Relaxed point defects in Hf3In4O12 (P-1)

Each is one defect in a periodic cell, named by the atoms that it adds and removes. Nearby atoms may have rearranged, and its site needn't be the most stable one. Unless it was free, the lattice is the bulk crystal's, which may come from another functional.

Hf in place of one In atom (Hf16In19O60, charge +1), loosely relaxed in r2SCAN:
95
Lattice="-7.2423 -1.2727 6.1567 -6.1316 7.2568 -6.1508 2.9411 -10.9992 -6.1347" pbc="T T T"
O -2.895 -4.514 -10.387
O -3.011 -1.776 -8.78
O -0.965 -5.537 -8.629
In -2.059 -3.658 -8.603
O -4.446 -4.147 -8.051
In -5.157 -2.119 -8.14
O -5.479 1.898 -8.079
O 0.14 -8.188 -7.132
O -7.039 -2.142 -7.144
Hf -1.335 -6.658 -6.964
O -4.333 -0.622 -6.853
O -3.39 -6.726 -6.782
O -8.457 -4.413 -6.438
O -2.235 -4.342 -6.417
Hf -5.177 1.142 -6.168
Hf -4.204 -4.954 -6.128
O -6.187 -5.55 -5.86
O -7.129 0.459 -5.851
O 0.04 -5.547 -5.823
O -5.021 -3.184 -5.486
O -6.01 2.901 -5.5
O 2.173 -9.227 -5.41
Hf 0.077 -9.312 -5.314
Hf -7.069 -3.295 -5.315
Hf -0.907 -3.179 -5.299
Hf -8.068 2.88 -5.305
O -1.401 -7.783 -5.098
O -8.606 -1.82 -5.117
O -2.358 -1.653 -5.146
O -4.884 0.384 -4.261
In -3.3 -7.782 -4.157
O -3.94 -5.716 -4.23
Hf -10.444 -1.694 -4.215
In -4.236 -1.675 -4.159
In -5.193 4.426 -4.169
O 0.85 -7.959 -3.702
In -6.403 -6.252 -3.672
In -0.274 -6.203 -3.679
O -6.383 -1.971 -3.668
In -7.299 -0.116 -3.679
O -7.321 4.147 -3.653
In -8.29 5.981 -3.676
O -0.302 -10.38 -3.606
O -5.42 -8.072 -3.624
O -7.46 -4.385 -3.627
O -1.3 -4.303 -3.638
O -8.413 1.735 -3.636
O -9.195 -0.734 -2.575
O -2.033 -6.757 -2.471
O -4.078 -3.046 -2.472
O -2.961 -0.646 -2.499
In -4.037 1.223 -2.463
O -11.23 3.003 -2.491
O -4.998 3.056 -2.486
O -10.107 5.416 -2.51
In -2.128 -10.971 -2.438
O -3.122 -9.143 -2.449
In -3.101 -4.873 -2.433
In -10.218 1.198 -2.437
In -5.238 -9.446 -1.966
In -6.193 -3.351 -1.976
In 0.014 -3.289 -1.982
In -7.133 2.771 -1.972
O -5.525 -5.433 -1.876
O -6.478 0.708 -1.895
O -8.105 -3.375 -1.041
O -1.873 -3.276 -1.005
O -9.028 2.77 -1.017
Hf -9.522 -1.823 -0.851
Hf -2.373 -7.893 -0.801
Hf -3.341 -1.754 -0.818
Hf -10.497 4.296 -0.834
O -5.398 -1.839 -0.627
O -12.555 4.208 -0.65
O -4.439 -8.028 -0.465
O -3.281 -5.562 -0.259
O -10.451 0.508 -0.303
O -4.244 0.564 -0.277
Hf -5.261 -6.163 0.024
Hf -6.209 -0.055 0.013
Hf -13.365 5.968 0.002
O -8.176 -0.695 0.252
O -1.982 -0.578 0.306
O -6.086 -4.411 0.682
O -7.049 1.709 0.66
Hf -9.1 1.654 0.833
O -3.391 -2.864 1.027
O -10.549 3.182 1.02
O -4.88 -6.97 1.922
O -5.95 -0.808 1.928
In -5.284 -2.87 1.986
O -7.414 -3.173 2.503
In -8.389 -1.346 2.464
O -9.469 0.518 2.495
O -7.559 -0.503 4.274

In in place of one O atom (Hf15In21O59, charge +1), loosely relaxed in r2SCAN:
95
Lattice="-7.2423 -1.2727 6.1567 -6.1316 7.2568 -6.1508 2.9411 -10.9992 -6.1347" pbc="T T T"
O -3.05 -4.633 -10.424
O -1.113 -5.551 -8.618
In -2.579 -4.009 -8.393
In -5.083 -2.184 -8.18
O -5.362 1.911 -8.092
O -4.673 -4.39 -7.957
O -6.975 -2.123 -7.266
O 0.044 -8.228 -7.19
Hf -1.343 -6.753 -6.962
O -4.261 -0.586 -6.973
O -3.416 -6.694 -6.801
O -8.516 -4.245 -6.359
O -2.321 -4.306 -6.196
Hf -5.193 1.144 -6.211
Hf -6.128 7.218 -6.158
Hf -4.273 -5.029 -5.988
O -7.163 0.719 -5.974
O 0.062 -5.668 -5.904
O 1.953 -9.269 -5.751
O -6.253 -5.576 -5.766
O -5.953 2.935 -5.577
O -4.987 -3.143 -5.514
Hf -7.022 -3.187 -5.395
Hf -8.027 2.76 -5.36
Hf -0.021 -9.315 -5.297
Hf -0.975 -3.058 -5.293
O -8.267 -1.501 -5.196
O -1.462 -7.824 -5.13
O -2.374 -1.552 -5.018
In -10.662 -1.571 -4.652
O -4.961 0.325 -4.3
In -5.225 4.365 -4.196
In -3.305 -7.774 -4.09
O -3.954 -5.741 -4.13
In -4.27 -1.714 -4.071
O 0.76 -8.055 -3.699
In -0.133 -6.163 -3.721
O -1.178 -4.267 -3.654
O -7.48 -4.24 -3.673
In -7.249 -0.116 -3.685
O -8.429 1.649 -3.667
O -7.364 4.027 -3.691
In -8.359 5.853 -3.745
O -0.247 -10.494 -3.649
O -5.457 -8.071 -3.566
In -6.588 -6.266 -3.649
O -6.368 -1.998 -3.566
In -9.129 -2.927 -3.082
O -1.908 -6.734 -2.542
In -2.954 -4.85 -2.464
O -3.032 -0.669 -2.477
In -10.22 1.116 -2.477
In -4.105 1.202 -2.46
O -11.185 2.962 -2.507
O -5.058 3.031 -2.513
O -10.132 5.378 -2.457
In -2.104 -10.974 -2.412
O -3.123 -9.137 -2.43
O -4.067 -3.11 -2.438
O -8.971 -0.679 -2.25
In 0.071 -3.294 -1.965
In -7.157 2.742 -1.956
In -5.255 -9.504 -1.898
O -5.716 -5.443 -1.914
In -6.182 -3.368 -1.876
O -6.415 0.712 -1.88
O -1.844 -3.354 -1.037
O -8.144 -3.032 -0.97
O -9.033 2.679 -0.98
Hf -2.332 -7.831 -0.866
Hf -3.344 -1.822 -0.796
Hf -10.451 4.206 -0.838
O -12.484 4.231 -0.683
O -5.408 -1.816 -0.628
O -4.43 -7.975 -0.54
Hf -9.515 -1.473 -0.489
O -3.337 -5.566 -0.366
O -4.22 0.509 -0.266
O -10.427 0.472 -0.16
Hf -5.321 -6.097 -0.054
Hf -6.153 -0.031 0.064
O -1.937 -0.767 0.223
O -6.178 -4.331 0.545
O -8.148 -0.486 0.589
O -6.993 1.78 0.658
O -3.422 -2.975 1.004
Hf -9.035 1.653 0.95
O -10.55 3.168 1.063
O -5.054 -6.794 1.891
O -5.775 -0.803 1.9
In -5.284 -2.89 1.998
O -7.387 -3.148 2.524
In -8.443 -1.367 2.618
O -9.52 0.52 2.604
O -7.425 -0.541 4.215

In in place of one O atom (Hf15In21O59, charge +3), loosely relaxed in r2SCAN:
95
Lattice="-7.2423 -1.2727 6.1567 -6.1316 7.2568 -6.1508 2.9411 -10.9992 -6.1347" pbc="T T T"
O -3.006 -4.677 -10.407
O -1.025 -5.584 -8.609
In -2.429 -4.006 -8.501
In -5.23 -2.108 -8.142
O -5.472 1.896 -8.07
O -4.534 -4.143 -8.021
O 0.143 -8.285 -7.145
O -7.065 -2.158 -7.107
Hf -1.27 -6.81 -6.973
O -4.295 -0.624 -6.965
O -3.336 -6.618 -6.868
O -8.456 -4.484 -6.392
O -2.299 -4.141 -6.343
Hf -5.238 1.112 -6.208
Hf -6.137 7.183 -6.141
Hf -4.18 -4.982 -6.023
O 0.065 -5.648 -5.913
O -7.142 0.434 -5.868
O -6.182 -5.504 -5.807
O 2.085 -9.312 -5.507
O -4.975 -3.15 -5.49
O -6.036 2.84 -5.496
Hf -6.985 -3.387 -5.393
Hf 0.041 -9.404 -5.298
Hf -0.972 -3.016 -5.299
Hf -8.1 2.835 -5.284
O -1.387 -7.829 -5.102
O -8.655 -1.814 -5.052
O -2.367 -1.499 -5.046
In -10.76 -1.487 -4.686
O -4.913 0.308 -4.29
O -3.831 -5.725 -4.212
In -5.213 4.309 -4.193
In -3.256 -7.786 -4.116
In -4.269 -1.707 -4.088
O 0.831 -8.007 -3.662
In -6.514 -6.303 -3.652
In -0.213 -6.168 -3.723
O -1.236 -4.267 -3.685
In -7.255 -0.106 -3.702
In -8.343 5.907 -3.673
O -0.333 -10.425 -3.578
O -5.398 -8.069 -3.637
O -7.418 -4.355 -3.621
O -6.488 -2.04 -3.621
O -8.448 1.654 -3.641
O -7.366 4.066 -3.623
In -8.939 -2.875 -3.091
O -1.962 -6.764 -2.464
O -4.065 -3.07 -2.458
O -2.962 -0.656 -2.468
In -10.241 1.174 -2.463
In -4.048 1.181 -2.49
O -11.229 3 -2.495
O -5.016 2.989 -2.493
O -10.123 5.402 -2.482
In -2.175 -11.009 -2.419
O -3.116 -9.15 -2.436
In -3.011 -4.86 -2.431
O -9.158 -0.798 -2.439
In -5.246 -9.471 -1.979
O -5.542 -5.443 -1.955
In 0.016 -3.304 -1.993
O -6.477 0.676 -1.898
In -7.139 2.747 -1.912
In -6.127 -3.374 -1.85
O -1.873 -3.322 -1.002
O -8.089 -2.978 -0.977
O -9.053 2.738 -0.996
Hf -2.381 -7.875 -0.823
Hf -3.328 -1.778 -0.799
Hf -10.52 4.273 -0.827
O -12.565 4.163 -0.654
O -4.481 -7.964 -0.568
O -5.372 -1.798 -0.623
Hf -9.548 -1.479 -0.528
O -3.298 -5.589 -0.287
O -10.459 0.474 -0.25
O -4.242 0.546 -0.282
Hf -5.32 -6.073 -0.054
Hf -6.163 -0.016 0.029
O -2.006 -0.629 0.316
O -6.173 -4.302 0.504
O -8.186 -0.415 0.474
O -6.971 1.833 0.569
Hf -9.025 1.67 0.871
O -3.418 -2.916 1.032
O -10.546 3.198 1.049
O -5.051 -6.759 1.906
O -5.925 -0.813 1.914
In -5.296 -2.876 1.992
O -7.401 -3.147 2.517
In -8.377 -1.322 2.576
O -9.483 0.542 2.555
O -7.466 -0.508 4.282

In in place of one O atom (Hf15In21O59, charge +5), loosely relaxed in r2SCAN:
95
Lattice="-7.2423 -1.2727 6.1567 -6.1316 7.2568 -6.1508 2.9411 -10.9992 -6.1347" pbc="T T T"
O -2.967 -4.754 -10.266
O -0.894 -5.717 -8.587
In -2.156 -4.043 -8.452
In -5.293 -2.044 -8.181
O -5.444 1.953 -8.09
O -4.316 -3.95 -8.016
O 0.266 -8.352 -7.011
O -7.049 -2.138 -7.001
Hf -1.256 -6.892 -6.935
O -3.333 -6.668 -6.906
O -4.39 -0.653 -6.918
O -8.368 -4.49 -6.512
O -2.177 -4.306 -6.322
Hf -5.242 1.159 -6.251
Hf -4.093 -5.01 -6.053
Hf -10.321 -5.023 -5.961
O -7.174 0.626 -5.973
O -6.126 -5.492 -5.851
O 0.07 -5.746 -5.844
Hf -6.864 -3.509 -5.461
O -5.993 2.872 -5.49
O -4.884 -3.22 -5.392
Hf -0.027 -9.465 -5.277
Hf -8.087 2.829 -5.299
O -1.492 -8.016 -5.178
Hf -1.024 -3.061 -5.214
O -2.357 -1.544 -5.11
O -8.676 -1.368 -5.064
O -10.56 -3.395 -4.667
O -4.976 0.227 -4.298
O -3.847 -5.735 -4.219
In -3.274 -7.805 -4.12
In -4.205 -1.74 -4.07
In -5.166 4.267 -4.15
O 0.758 -7.974 -3.764
O -7.767 -4.514 -3.817
In -7.171 -0.089 -3.845
O -5.381 -8.088 -3.672
In -6.493 -6.333 -3.706
In -0.243 -6.112 -3.684
O -8.445 1.607 -3.657
O -1.293 -4.228 -3.626
O -6.622 -2.176 -3.622
O -7.364 4.015 -3.622
In -8.199 5.934 -3.584
O -0.322 -10.417 -3.505
In -8.804 -2.722 -3.432
O -9.611 -0.968 -2.559
O -1.968 -6.735 -2.526
O -2.914 -0.677 -2.475
In -4.011 1.115 -2.526
In -10.252 1.234 -2.495
O -4.967 2.899 -2.454
O -11.259 3.07 -2.482
O -10.04 5.409 -2.523
In -2.144 -10.995 -2.41
O -3.096 -9.135 -2.41
In -3.069 -4.83 -2.432
O -4.098 -3.014 -2.379
In -5.245 -9.434 -2.027
O -5.659 -5.361 -2.032
In 0.017 -3.23 -1.921
O -6.533 0.574 -1.922
In -7.139 2.685 -1.931
In -6.187 -3.323 -1.778
O -8.474 -3.245 -1.365
O -1.855 -3.249 -0.952
O -9.071 2.701 -1.047
Hf -10.509 4.289 -0.873
Hf -2.413 -7.816 -0.839
Hf -3.325 -1.717 -0.727
O -4.55 -7.928 -0.607
Hf -9.642 -1.537 -0.594
O -12.54 4.224 -0.56
O -5.413 -1.826 -0.524
O -3.368 -5.557 -0.353
O -10.455 0.441 -0.279
O -4.242 0.438 -0.272
Hf -5.389 -6.039 -0.121
Hf -6.229 -0.022 0.018
O -6.315 -4.244 0.375
O -8.191 -0.546 0.362
O -1.947 -0.444 0.409
O -7.02 1.806 0.535
Hf -9.05 1.653 0.822
O -3.42 -2.906 1.02
O -10.512 3.199 1.02
In -4.709 -8.536 1.484
O -5.11 -6.527 1.857
In -5.292 -2.836 1.967
O -6.051 -0.771 1.997
O -7.385 -3.143 2.536
O -9.448 0.512 2.525
In -8.277 -1.285 2.649
O -7.564 -0.434 4.503

In in place of one O atom (Hf15In21O59, charge -1), loosely relaxed in r2SCAN:
95
Lattice="-7.2423 -1.2727 6.1567 -6.1316 7.2568 -6.1508 2.9411 -10.9992 -6.1347" pbc="T T T"
O -2.794 -4.488 -10.357
In -1.932 -3.731 -8.592
O -2.914 -1.876 -8.588
O -4.41 -4.211 -8.144
O -5.513 1.835 -8.051
In -5.017 -2.116 -8.016
O -6.973 -2.26 -7.328
O 0.042 -8.213 -7.127
Hf -1.321 -6.629 -6.984
O -3.385 -6.755 -6.832
O -4.137 -0.441 -6.789
O -5.412 5.361 -6.576
O -8.436 -4.639 -6.532
O -2.169 -4.505 -6.331
Hf -4.156 -4.963 -6.213
Hf -5.304 1.105 -6.119
Hf -6.146 7.229 -6.107
O -6.148 -5.398 -5.948
O -7.117 0.207 -5.918
O -4.86 -3.087 -5.768
O -3.638 2.298 -5.796
O 0.136 -5.62 -5.677
O -6.242 2.894 -5.666
O 2.028 -9.245 -5.575
Hf -7.013 -3.378 -5.51
O -8.668 -2.209 -5.512
Hf -8.248 3.021 -5.4
Hf -0.034 -9.358 -5.298
Hf -0.866 -3.277 -5.232
O -2.246 -1.692 -5.196
O -1.434 -7.779 -5.109
In -5.263 4.392 -4.436
O -4.011 -5.727 -4.292
In -4.172 -1.636 -4.308
In -10.373 -1.938 -4.204
O -4.966 0.393 -4.192
In -3.309 -7.814 -4.148
In -10.146 0.679 -4.083
O -6.318 -2 -4.023
O -8.158 1.67 -3.823
O -0.45 -10.49 -3.71
In -6.33 -6.154 -3.716
O -7.455 -4.324 -3.719
O -7.388 4.187 -3.73
In -8.381 5.992 -3.703
O 0.762 -8.122 -3.6
In -0.324 -6.335 -3.61
O -1.315 -4.388 -3.575
In -7.073 -0.117 -3.616
O -5.39 -8.022 -3.54
O -4.94 3.281 -2.652
In -2.225 -11.079 -2.587
O -4.082 -2.913 -2.614
O -2.961 -0.549 -2.57
O -10.153 5.367 -2.565
O -3.155 -9.255 -2.494
O -2.117 -6.821 -2.514
In -3.171 -4.819 -2.503
In -4.07 1.349 -2.44
O -11.319 3.086 -2.283
O -7.868 -6.661 -2.215
In -6.296 -3.123 -2.157
In -7.185 2.88 -2.057
O -5.433 -5.164 -2.019
In -0.046 -3.335 -1.895
O -6.278 1.006 -1.894
In -5.241 -9.512 -1.824
O -7.687 -1.174 -1.821
In -10.346 1.23 -1.654
O -8.036 -3.639 -0.993
O -1.963 -3.151 -1.049
Hf -2.363 -8.073 -0.867
Hf -9.295 -1.96 -0.855
Hf -3.416 -1.62 -0.886
O -8.987 2.874 -0.862
Hf -10.574 4.391 -0.781
O -4.457 -7.855 -0.744
O -5.417 -1.851 -0.684
O -3.32 -5.422 -0.39
Hf -5.378 -6.1 -0.267
O -4.295 0.447 -0.299
Hf -6.476 -0.16 -0.195
O -1.968 -0.616 0.293
O -8.517 -0.475 0.443
O -6.109 -4.424 0.665
O -7.042 1.628 0.724
O -3.492 -2.747 1.007
Hf -9.075 1.762 1.082
O -10.48 3.49 1.16
O -6.129 -0.937 1.784
In -5.333 -2.96 2.028
In -8.363 -1.342 2.495
O -7.456 -3.252 2.574
O -9.401 0.602 2.717
O -7.438 -0.594 4.27

In in place of one O atom (Hf15In21O59, charge -3), loosely relaxed in r2SCAN:
95
Lattice="-7.2423 -1.2727 6.1567 -6.1316 7.2568 -6.1508 2.9411 -10.9992 -6.1347" pbc="T T T"
Hf -3.2 -3.754 -12.233
O -2.749 -4.34 -10.376
In -1.918 -3.736 -8.563
O -2.895 -1.903 -8.491
O -4.411 -4.19 -8.137
O -5.47 1.883 -8.078
In -5.006 -2.082 -7.875
O -7.007 -2.48 -7.401
O 0.031 -8.193 -7.142
Hf -1.339 -6.637 -6.968
O -3.412 -6.763 -6.821
O -4.055 -0.445 -6.715
O -8.443 -4.696 -6.517
O -5.432 5.328 -6.531
O -6.886 0.009 -6.374
O -2.164 -4.549 -6.278
Hf -4.165 -4.966 -6.216
Hf -5.279 1.113 -6.134
O -6.148 -5.388 -5.954
O -3.635 2.365 -5.897
O -4.856 -3.069 -5.788
O 1.993 -9.217 -5.632
O 0.16 -5.626 -5.638
Hf -7.027 -3.413 -5.485
O -8.685 -2.274 -5.543
O -6.302 2.777 -5.539
Hf -0.055 -9.387 -5.34
Hf -8.271 3.151 -5.349
Hf -0.813 -3.328 -5.195
O -2.216 -1.749 -5.176
O -1.441 -7.781 -5.124
In -5.231 4.426 -4.438
O -4.068 -5.708 -4.284
In -4.173 -1.628 -4.315
In -3.327 -7.823 -4.182
O -5.035 0.376 -4.2
In -9.647 0.479 -4.194
In -10.484 -1.997 -4.149
O -6.294 -2.06 -4.001
O -0.6 -10.552 -3.847
O -7.217 4.419 -3.797
In -6.31 -6.176 -3.658
O -7.417 -4.362 -3.681
In -8.411 6.059 -3.696
O -5.388 -8.044 -3.573
In -0.324 -6.376 -3.563
In -7.195 -0.191 -3.621
O -8.744 2.498 -3.556
O 0.667 -8.236 -3.529
O -1.319 -4.407 -3.538
In -2.253 -11.117 -2.583
O -2.179 -6.846 -2.567
O -4.052 -2.929 -2.625
O -2.971 -0.531 -2.636
O -4.967 3.285 -2.635
O -3.168 -9.282 -2.54
In -3.182 -4.846 -2.493
In -4.126 1.361 -2.488
O -10.146 5.353 -2.538
O -11.334 3.084 -2.272
O -7.9 -6.685 -2.213
In -6.243 -3.163 -2.127
In -7.255 2.961 -2.115
In -5.263 -9.51 -1.857
O -5.422 -5.217 -1.918
In -0.052 -3.317 -1.903
O -6.401 1.036 -1.93
In -10.36 1.213 -1.829
O -7.581 -1.301 -1.696
O -1.914 -3.016 -1.024
Hf -2.335 -8.192 -0.918
O -7.965 -3.731 -0.938
Hf -3.393 -1.574 -0.918
O -4.435 -7.857 -0.803
Hf -9.237 -2.014 -0.808
O -8.999 2.909 -0.786
Hf -10.565 4.36 -0.756
O -5.363 -1.869 -0.671
O -3.279 -5.298 -0.389
O -4.332 0.483 -0.407
Hf -6.476 -0.172 -0.237
Hf -5.281 -6.156 -0.143
O -1.994 -0.502 0.248
O -8.556 -0.448 0.442
O -7.035 1.595 0.72
O -6.023 -4.504 0.818
O -3.481 -2.566 0.998
Hf -9.083 1.739 1.017
O -10.484 3.518 1.204
O -6.162 -0.962 1.759
In -5.278 -2.95 2.05
In -8.356 -1.335 2.477
O -7.444 -3.25 2.571
O -9.44 0.61 2.702
O -7.42 -0.59 4.248

In in place of one O atom (Hf15In21O59, charge +2, atomic moments summing to 0.8 μB), loosely relaxed in r2SCAN:
95
Lattice="-7.2423 -1.2727 6.1567 -6.1316 7.2568 -6.1508 2.9411 -10.9992 -6.1347" pbc="T T T"
O -3.028 -4.668 -10.415
O -1.033 -5.587 -8.624
In -2.444 -4.009 -8.465
In -5.187 -2.124 -8.17
O -5.449 1.892 -8.076
O -4.57 -4.191 -8.004
O 0.101 -8.262 -7.167
O -7.033 -2.148 -7.179
Hf -1.299 -6.788 -6.974
O -4.274 -0.615 -6.986
O -3.368 -6.623 -6.873
O -8.467 -4.431 -6.384
O -2.306 -4.204 -6.271
Hf -5.221 1.117 -6.212
Hf -6.137 7.192 -6.149
Hf -4.212 -4.986 -6.019
O 0.058 -5.647 -5.911
O -7.147 0.513 -5.888
O -6.203 -5.527 -5.792
O 2.026 -9.291 -5.627
O -4.981 -3.141 -5.502
O -6.008 2.864 -5.522
Hf -7.001 -3.313 -5.395
Hf 0.012 -9.374 -5.306
Hf -0.97 -3.031 -5.293
Hf -8.075 2.807 -5.308
O -1.431 -7.822 -5.125
O -8.496 -1.74 -5.122
O -2.366 -1.517 -5.029
In -10.735 -1.53 -4.646
O -4.911 0.317 -4.301
O -3.884 -5.735 -4.192
In -5.216 4.325 -4.194
In -3.279 -7.786 -4.102
In -4.265 -1.711 -4.078
O 0.754 -8.035 -3.687
In -6.525 -6.276 -3.656
In -0.204 -6.167 -3.723
O -1.224 -4.269 -3.665
In -7.248 -0.113 -3.7
O -8.439 1.654 -3.653
In -8.338 5.892 -3.697
O -0.309 -10.46 -3.612
O -5.422 -8.07 -3.609
O -7.439 -4.294 -3.639
O -6.417 -2.012 -3.604
O -7.367 4.052 -3.647
In -9.037 -2.863 -3.083
O -1.959 -6.762 -2.484
O -2.985 -0.661 -2.464
In -10.219 1.154 -2.463
In -4.069 1.188 -2.482
O -11.213 2.983 -2.492
O -5.034 3.003 -2.503
O -10.118 5.391 -2.477
In -2.151 -11.001 -2.425
O -3.126 -9.152 -2.43
In -3.008 -4.87 -2.439
O -4.063 -3.089 -2.449
O -9.019 -0.724 -2.326
In 0.033 -3.309 -1.985
In -5.252 -9.485 -1.939
O -5.587 -5.438 -1.94
In -6.154 -3.367 -1.865
O -6.444 0.693 -1.899
In -7.146 2.745 -1.923
O -1.861 -3.333 -1.009
O -8.108 -2.994 -0.961
O -9.048 2.724 -0.989
Hf -2.366 -7.876 -0.822
Hf -3.33 -1.803 -0.798
Hf -10.503 4.262 -0.826
O -12.547 4.182 -0.669
O -5.381 -1.801 -0.632
O -4.464 -7.973 -0.543
Hf -9.53 -1.471 -0.503
O -3.309 -5.584 -0.306
O -4.249 0.548 -0.279
O -10.452 0.476 -0.218
Hf -5.32 -6.087 -0.044
Hf -6.163 -0.022 0.033
O -1.993 -0.67 0.286
O -6.171 -4.312 0.52
O -8.175 -0.43 0.531
O -6.983 1.822 0.589
Hf -9.032 1.668 0.902
O -3.418 -2.944 1.022
O -10.55 3.19 1.048
O -5.059 -6.767 1.911
O -5.876 -0.818 1.903
In -5.288 -2.887 1.998
O -7.393 -3.151 2.523
In -8.398 -1.339 2.592
O -9.495 0.536 2.578
O -7.443 -0.523 4.253

In in place of one O atom (Hf15In21O59, charge +4, atomic moments summing to 0.7 μB), loosely relaxed in r2SCAN:
95
Lattice="-7.2423 -1.2727 6.1567 -6.1316 7.2568 -6.1508 2.9411 -10.9992 -6.1347" pbc="T T T"
O -2.955 -4.639 -10.372
O -0.969 -5.641 -8.601
In -2.297 -4.021 -8.5
In -5.265 -2.093 -8.136
O -5.48 1.902 -8.072
O -4.442 -4.063 -8.037
O 0.163 -8.314 -7.132
O -7.081 -2.193 -7.083
Hf -1.258 -6.847 -6.967
O -4.305 -0.64 -6.953
O -3.323 -6.609 -6.877
O -8.442 -4.532 -6.435
O -2.287 -4.119 -6.364
Hf -5.25 1.117 -6.224
Hf -6.13 7.183 -6.124
Hf -4.155 -4.97 -6.036
O 0.049 -5.644 -5.905
O -7.135 0.399 -5.883
O -6.171 -5.484 -5.811
O -6.049 2.821 -5.479
O 2.114 -9.329 -5.421
Hf -6.998 -3.441 -5.419
O -4.992 -3.161 -5.447
Hf 0.059 -9.421 -5.287
Hf -0.972 -3.028 -5.273
Hf -8.118 2.854 -5.284
O -1.378 -7.851 -5.097
O -8.706 -1.825 -5.103
O -2.351 -1.494 -5.05
O -4.94 0.267 -4.278
O -3.825 -5.715 -4.224
In -5.207 4.308 -4.198
In -3.249 -7.783 -4.118
In -4.244 -1.723 -4.085
In -6.498 -6.318 -3.669
In -0.229 -6.167 -3.72
O -7.605 -4.444 -3.654
O -1.254 -4.265 -3.684
In -7.178 -0.065 -3.73
O -0.337 -10.42 -3.561
O -5.383 -8.075 -3.649
O 0.836 -7.993 -3.646
O -6.598 -2.095 -3.578
O -8.435 1.652 -3.647
O -7.357 4.086 -3.628
In -8.314 5.931 -3.64
In -8.752 -2.733 -3.137
O -1.97 -6.762 -2.467
O -9.249 -0.802 -2.458
O -2.944 -0.66 -2.47
In -10.24 1.202 -2.476
In -4.027 1.173 -2.495
O -11.243 3.019 -2.489
O -5.016 2.968 -2.496
O -10.099 5.403 -2.488
In -2.18 -11.013 -2.423
O -3.113 -9.149 -2.433
In -3.024 -4.856 -2.427
O -4.077 -3.055 -2.447
In -5.245 -9.468 -1.995
O -5.564 -5.419 -1.98
In 0.006 -3.297 -1.98
O -6.487 0.666 -1.89
In -7.137 2.753 -1.913
In -6.109 -3.37 -1.783
O -8.165 -3.024 -1.055
O -1.882 -3.315 -1
O -9.059 2.731 -1.012
Hf -2.403 -7.878 -0.828
Hf -3.328 -1.752 -0.783
Hf -10.534 4.276 -0.833
O -4.51 -7.953 -0.583
O -5.38 -1.787 -0.601
O -12.579 4.139 -0.61
Hf -9.575 -1.468 -0.516
O -3.306 -5.596 -0.292
O -4.22 0.518 -0.28
O -10.47 0.468 -0.244
Hf -5.335 -6.073 -0.068
Hf -6.16 0.004 0.035
O -1.992 -0.629 0.348
O -8.179 -0.42 0.448
O -6.193 -4.278 0.465
O -6.967 1.847 0.555
Hf -9.022 1.672 0.858
O -3.43 -2.916 1.027
O -10.536 3.201 1.041
In -4.651 -8.71 1.463
O -5.065 -6.719 1.893
O -5.96 -0.812 1.93
In -5.295 -2.866 1.993
O -7.395 -3.152 2.523
O -9.474 0.536 2.541
In -8.35 -1.314 2.579
O -7.478 -0.5 4.312

In in place of one O atom (Hf15In21O59, charge -2, atomic moments summing to 0.7 μB), loosely relaxed in r2SCAN:
95
Lattice="-7.2423 -1.2727 6.1567 -6.1316 7.2568 -6.1508 2.9411 -10.9992 -6.1347" pbc="T T T"
O -2.767 -4.351 -10.389
In -1.954 -3.689 -8.588
O -2.847 -1.768 -8.609
O -4.348 -4.128 -8.144
O -5.474 1.881 -8.073
In -4.994 -2.054 -7.897
O -7.005 -2.462 -7.387
O 0.02 -8.184 -7.15
Hf -1.357 -6.625 -6.978
O -3.429 -6.756 -6.833
O -4.058 -0.449 -6.732
O -8.444 -4.69 -6.524
O -5.438 5.322 -6.543
O -6.903 0.021 -6.352
O -2.164 -4.557 -6.259
Hf -4.158 -4.963 -6.195
Hf -5.281 1.11 -6.126
Hf -6.143 7.234 -6.121
O -6.147 -5.387 -5.965
O -3.634 2.349 -5.887
O -4.861 -3.068 -5.795
O 1.98 -9.22 -5.656
O 0.154 -5.629 -5.649
Hf -7.02 -3.424 -5.485
O -8.697 -2.263 -5.499
O -6.29 2.778 -5.506
Hf -0.071 -9.384 -5.361
Hf -8.25 3.194 -5.348
Hf -0.806 -3.342 -5.194
O -2.215 -1.76 -5.179
O -1.444 -7.777 -5.108
In -5.229 4.437 -4.414
O -4.073 -5.701 -4.268
In -10.526 -1.931 -4.265
In -4.161 -1.653 -4.306
In -3.339 -7.816 -4.181
O -5.017 0.359 -4.202
In -9.548 0.495 -4.168
O -6.278 -2.08 -3.998
O -0.56 -10.515 -3.819
O -7.241 4.398 -3.766
In -6.329 -6.183 -3.653
O -7.416 -4.365 -3.682
In -8.384 6.084 -3.688
O -5.399 -8.045 -3.562
In -0.35 -6.366 -3.563
In -7.124 -0.209 -3.608
O -8.827 2.488 -3.593
O 0.723 -8.178 -3.547
O -1.325 -4.409 -3.535
In -2.245 -11.116 -2.594
O -4.068 -2.957 -2.607
O -2.974 -0.549 -2.638
O -4.981 3.277 -2.634
O -3.158 -9.279 -2.547
O -2.201 -6.825 -2.539
In -3.18 -4.853 -2.451
In -4.12 1.361 -2.494
O -10.128 5.357 -2.541
O -11.324 3.066 -2.278
O -7.957 -6.67 -2.237
In -6.254 -3.173 -2.123
In -7.276 2.942 -2.112
In -5.265 -9.517 -1.866
O -5.433 -5.245 -1.898
In -0.048 -3.315 -1.918
O -6.393 1.039 -1.924
In -10.38 1.182 -1.811
O -7.58 -1.305 -1.696
O -1.939 -3.07 -1.053
Hf -2.327 -8.206 -0.921
O -7.982 -3.747 -0.945
Hf -3.407 -1.58 -0.918
O -4.429 -7.886 -0.775
Hf -9.238 -2.009 -0.803
O -9.002 2.896 -0.8
Hf -10.562 4.355 -0.764
O -5.373 -1.878 -0.665
O -4.329 0.476 -0.402
O -3.298 -5.349 -0.268
Hf -6.477 -0.173 -0.228
Hf -5.286 -6.178 -0.146
O -1.989 -0.521 0.238
O -8.549 -0.457 0.442
O -7.04 1.599 0.721
O -6 -4.541 0.853
O -3.471 -2.542 0.998
Hf -9.086 1.738 1.017
O -10.485 3.513 1.191
O -6.145 -0.96 1.758
In -5.264 -2.951 2.049
In -8.358 -1.342 2.475
O -7.436 -3.25 2.561
O -9.441 0.599 2.698
O -7.418 -0.589 4.237
